Relaxed structures: Pa-3 RuSe2(100) on I-42d AgGaS2(101)

2 cells of RuSe2(100) on 2 of AgGaS2(101), with [010] along [010]; the film is strained by −0.9% and −3.7% in the plane and +1.1% along its normal. The learned potential PET-MAD placed the film on the substrate, for up to three pairs of terminations. DFT then relaxed up to 6 Å on each side of the interface, with the rest of the substrate held and the rest of the film rigid, and the same atoms of each slab alone.

The strained slab of Pa-3 RuSe2(100) alone (32 Ru and 64 Se atoms), relaxed in r2SCAN+rVV10:
96
Lattice="5.7346 0 0 0 11.8003 0 0 0 35.84" pbc="T T F"
Se 1.785 0 6.652
Se 3.34 2.95 6.651
Se 1.785 5.9 6.651
Se 3.34 8.85 6.651
Ru 1.161 2.166 7.506
Ru 3.964 5.116 7.507
Ru 1.161 8.066 7.506
Ru 3.964 11.016 7.507
Se 4.666 1.486 8.109
Se 0.458 4.436 8.109
Se 4.666 7.386 8.11
Se 0.458 10.337 8.109
Se 1.808 1.524 9.66
Se 3.317 4.474 9.661
Se 1.808 7.424 9.66
Se 3.317 10.374 9.661
Ru 3.998 2.252 10.392
Ru 1.127 5.202 10.392
Ru 3.998 8.152 10.392
Ru 1.127 11.102 10.392
Se 4.67 0.014 11.14
Se 0.455 2.964 11.139
Se 4.67 5.914 11.14
Se 0.455 8.864 11.139
Se 1.801 0.016 12.667
Se 3.324 2.967 12.668
Se 1.801 5.916 12.667
Se 3.324 8.867 12.668
Ru 1.129 2.256 13.404
Ru 3.993 5.206 13.405
Ru 1.129 8.156 13.404
Ru 3.993 11.107 13.405
Se 4.667 1.547 14.139
Se 0.457 4.497 14.139
Se 4.667 7.447 14.139
Se 0.457 10.398 14.139
Se 1.801 1.548 15.681
Se 3.325 4.497 15.68
Se 1.801 7.448 15.681
Se 3.325 10.398 15.68
Ru 3.999 2.257 16.413
Ru 1.13 5.207 16.413
Ru 3.999 8.158 16.413
Ru 1.13 11.107 16.413
Se 4.67 0.017 17.15
Se 4.67 5.917 17.15
Se 0.458 2.967 17.151
Se 0.458 8.867 17.151
Se 1.801 0.016 18.687
Se 3.324 2.967 18.688
Se 1.801 5.916 18.687
Se 3.324 8.867 18.688
Ru 1.129 2.256 19.425
Ru 3.993 5.206 19.425
Ru 1.129 8.156 19.425
Ru 3.993 11.107 19.425
Se 4.667 1.547 20.16
Se 0.457 4.497 20.16
Se 4.667 7.447 20.16
Se 0.457 10.398 20.16
Se 1.801 1.548 21.701
Se 3.325 4.497 21.7
Se 1.801 7.448 21.701
Se 3.325 10.398 21.7
Ru 3.999 2.257 22.434
Ru 1.13 5.207 22.434
Ru 3.999 8.158 22.434
Ru 1.13 11.107 22.434
Se 4.67 0.017 23.17
Se 0.458 2.967 23.171
Se 4.67 5.917 23.17
Se 0.458 8.867 23.171
Se 1.809 0.028 24.71
Se 3.319 2.978 24.709
Se 1.809 5.928 24.71
Se 3.319 8.879 24.709
Ru 1.129 2.26 25.455
Ru 3.999 5.211 25.454
Ru 1.129 8.16 25.455
Ru 3.999 11.111 25.454
Se 4.674 1.526 26.175
Se 0.452 4.477 26.174
Se 4.674 7.427 26.175
Se 0.452 10.377 26.174
Se 1.803 1.488 27.777
Se 3.321 4.439 27.773
Se 1.803 7.389 27.777
Se 3.321 10.339 27.773
Ru 4.052 2.161 28.321
Ru 1.072 5.113 28.321
Ru 4.052 8.062 28.321
Ru 1.072 11.013 28.321
Se 0.474 2.933 29.211
Se 4.645 5.883 29.214
Se 0.474 8.834 29.211
Se 4.645 11.783 29.214

The interface (20 Ag, 20 Ga, 32 Ru, 40 S and 64 Se atoms), relaxed in r2SCAN+rVV10:
176
Lattice="5.7346 0 0 0 11.8003 0 0 0 61.44" pbc="T T F"
S 4.384 3.413 6.656
S 1.516 9.313 6.656
S 1.589 1.16 7.452
S 4.456 7.06 7.452
Ga 5.394 5.062 7.667
Ga 2.527 10.963 7.667
Ga 2.873 2.864 8.222
Ga 0.005 8.764 8.222
S 1.555 4.713 8.782
S 4.422 10.613 8.782
Ag 0.126 0.816 9.491
Ag 2.994 6.716 9.491
S 4.058 2.475 10.161
S 1.191 8.375 10.161
Ag 5.728 4.291 10.755
Ag 2.861 10.191 10.755
S 1.434 0.329 11.609
S 4.301 6.229 11.609
Ga 2.867 2.046 12.046
Ga 0 7.947 12.046
S 1.651 3.87 12.672
S 4.518 9.77 12.672
Ga 2.867 5.693 13.299
Ga 0 11.593 13.299
S 4.301 1.511 13.735
S 1.434 7.411 13.735
Ag 0 3.44 14.552
Ag 2.867 9.34 14.552
S 4.084 5.263 15.178
S 1.216 11.163 15.178
Ag 2.867 1.186 15.805
Ag 0 7.087 15.805
S 1.434 3.115 16.621
S 4.301 9.015 16.621
Ga 2.867 4.833 17.058
Ga 0 10.733 17.058
S 4.518 0.756 17.684
S 1.651 6.657 17.684
Ga 0 2.58 18.311
Ga 2.867 8.48 18.311
S 4.301 4.298 18.747
S 1.434 10.198 18.747
Ag 2.867 0.326 19.564
Ag 0 6.227 19.564
S 1.216 2.15 20.19
S 4.084 8.05 20.19
Ag 2.867 3.973 20.816
Ag 0 9.873 20.816
S 4.301 0.002 21.633
S 1.434 5.902 21.633
Ga 0 1.72 22.069
Ga 2.867 7.62 22.069
S 4.518 3.543 22.696
S 1.651 9.443 22.696
Ga 0 5.367 23.322
Ga 2.867 11.267 23.322
S 1.434 1.184 23.759
S 4.301 7.085 23.759
Ag 2.867 3.113 24.575
Ag 0 9.014 24.575
S 1.216 4.937 25.202
S 4.084 10.837 25.202
Ag 0.137 0.763 25.924
Ag 3.081 6.583 25.929
S 1.61 8.588 26.462
S 4.255 2.646 26.702
Ga 5.663 4.429 27.006
Ga 2.917 10.343 27.09
S 1.6 0.218 27.918
S 4.626 6.268 27.892
Ga 0.394 8.023 28.276
Ga 2.702 2.149 28.367
S 4.688 9.878 28.543
S 1.462 4.025 28.613
S 1.804 7.438 29.92
Ag 5.017 0.019 30.013
Ag 3.462 5.467 30.045
Ag 5.405 3.419 30.139
S 3.464 1.968 30.51
Ag 3.769 8.808 30.539
Se 1.846 4.588 32.042
Se 0.067 7.599 32.032
Se 1.757 10.481 32.041
Se 0.392 1.553 32.158
Ru 2.521 2.376 32.811
Ru 5.318 5.362 32.82
Ru 2.306 8.306 32.867
Ru 5.337 11.233 32.939
Se 3.134 0.122 33.523
Se 4.712 3.094 33.502
Se 3.095 6.045 33.528
Se 4.545 8.975 33.586
Se 1.796 3.045 35.044
Se 0.242 6.019 35.033
Se 0.248 0.111 35.096
Se 1.728 8.967 35.07
Ru 5.32 2.348 35.797
Ru 2.439 5.286 35.788
Ru 5.277 8.24 35.824
Ru 2.437 11.19 35.797
Se 3.121 1.632 36.536
Se 4.64 4.583 36.529
Se 3.091 7.525 36.545
Se 4.623 10.474 36.562
Se 0.244 1.631 38.072
Se 1.767 4.58 38.073
Se 0.244 7.531 38.072
Se 1.767 10.48 38.073
Ru 2.436 2.341 38.81
Ru 5.307 5.291 38.81
Ru 2.436 8.241 38.81
Ru 5.307 11.191 38.81
Se 3.11 0.1 39.545
Se 4.634 3.05 39.545
Se 3.11 6 39.545
Se 4.634 8.95 39.545
Se 0.244 0.099 41.086
Se 1.768 3.05 41.085
Se 0.244 5.999 41.086
Se 1.768 8.95 41.085
Ru 5.307 2.34 41.819
Ru 2.442 5.289 41.819
Ru 5.307 8.24 41.819
Ru 2.442 11.19 41.819
Se 3.113 1.63 42.555
Se 4.635 4.58 42.556
Se 3.113 7.53 42.555
Se 4.635 10.48 42.556
Se 0.244 1.631 44.093
Se 1.767 4.58 44.093
Se 0.244 7.531 44.093
Se 1.767 10.48 44.093
Ru 2.436 2.341 44.831
Ru 5.307 5.291 44.83
Ru 2.436 8.241 44.831
Ru 5.307 11.191 44.83
Se 3.11 0.1 45.565
Se 4.634 3.05 45.565
Se 3.11 6 45.565
Se 4.634 8.95 45.565
Se 0.244 0.099 47.106
Se 1.768 3.05 47.106
Se 0.244 5.999 47.106
Se 1.768 8.95 47.106
Ru 5.307 2.34 47.839
Ru 2.442 5.289 47.839
Ru 5.307 8.24 47.839
Ru 2.442 11.19 47.839
Se 3.113 1.63 48.576
Se 4.635 4.58 48.577
Se 3.113 7.53 48.576
Se 4.635 10.48 48.577
Se 0.252 1.619 50.115
Se 1.762 4.569 50.115
Se 0.252 7.519 50.115
Se 1.762 10.469 50.115
Ru 2.442 2.336 50.859
Ru 5.306 5.287 50.861
Ru 2.442 8.236 50.859
Ru 5.306 11.187 50.861
Se 3.117 0.12 51.581
Se 4.63 3.07 51.579
Se 3.117 6.02 51.581
Se 4.63 8.97 51.579
Se 0.245 0.158 53.183
Se 1.764 3.108 53.179
Se 0.245 6.058 53.183
Se 1.764 9.008 53.179
Ru 5.25 2.434 53.727
Ru 2.495 5.386 53.727
Ru 5.25 8.335 53.727
Ru 2.495 11.286 53.727
Se 3.088 1.664 54.619
Se 4.651 4.614 54.616
Se 3.088 7.564 54.619
Se 4.651 10.514 54.616
